Relaxed point defects in Sr2Zn3O5 (Immm)

Each is one defect in a periodic cell, named by the atoms that it adds and removes. Nearby atoms may have rearranged, and its site needn't be the most stable one. Unless it was free, the lattice is the bulk crystal's, which may come from another functional.

One interstitial O atom (O36Sr14Zn21), relaxed in r2SCAN with the lattice free:
71
Lattice="-3.4288 -8.2835 0 -5.1364 2.0681 9.1631 -17.1304 -12.4309 -0.0001" pbc="T T T"
Zn -17.083 -16.602 0.04
O -16.964 -14.616 0.04
O -13.705 -14.508 0.04
Zn -16.975 -12.438 0.04
Zn -13.686 -12.439 0.04
Zn -10.328 -12.414 0.04
O -7.011 -10.489 0.04
O -13.653 -10.365 0.04
O -10.328 -10.368 0.04
Zn -10.295 -8.294 0.04
Zn -7.006 -8.295 0.04
O -5.14 -8.293 0.04
O -7.017 -6.116 0.04
O -3.268 -6.097 0.04
Zn -3.425 -4.151 0.04
Sr -18.84 -14.331 1.843
Sr -5.141 -6.402 1.843
O -17.148 -16.59 1.99
Sr -15.402 -14.522 2.004
O -16.843 -12.419 2.032
O -13.625 -12.434 1.987
Sr -11.99 -10.366 2.021
Sr -8.586 -10.405 2.01
Sr -15.395 -10.328 2.01
O -10.356 -8.299 1.987
O -7.138 -8.314 2.032
Sr -8.579 -6.211 2.004
O -3.426 -4.151 2.014
O -6.833 -4.143 1.99
Zn -20.555 -16.582 3.959
Zn -17.075 -12.43 3.979
Zn -13.697 -12.44 3.99
Zn -13.73 -8.281 3.954
Zn -10.283 -8.293 3.99
Zn -6.822 -4.168 3.953
Zn -3.476 -0.019 3.979
O -17.161 -14.496 4.088
O -13.7 -10.369 4.126
O -10.281 -10.364 4.126
O -6.819 -6.237 4.088
O -20.578 -14.506 4.151
O -17.104 -10.374 4.151
O -10.276 -6.225 4.174
O -18.841 -12.44 5.068
O -15.417 -8.296 5.116
O -12.012 -8.29 5.091
O -8.539 -4.159 5.091
O -5.135 -4.153 5.116
O -15.384 -12.453 5.155
O -8.596 -8.28 5.155
Zn -18.849 -14.508 5.252
Zn -18.833 -10.372 5.252
Zn -15.387 -10.383 5.289
Zn -11.99 -10.366 5.283
Zn -12.042 -6.235 5.263
Zn -8.51 -6.215 5.263
Zn -5.165 -2.066 5.289
Sr -20.539 -12.454 7.238
Sr -17.144 -12.426 7.238
Sr -17.127 -8.298 7.221
Sr -13.723 -8.337 7.232
O -12.275 -6.246 7.21
O -8.278 -6.203 7.21
Sr -6.83 -4.113 7.232
O -8.562 -2.083 7.228
O -22.284 -14.522 7.253
O -18.921 -14.514 7.255
O -18.762 -10.366 7.255
O -15.399 -10.358 7.253
Sr -10.275 -8.116 7.4
Sr -10.277 -4.333 7.4
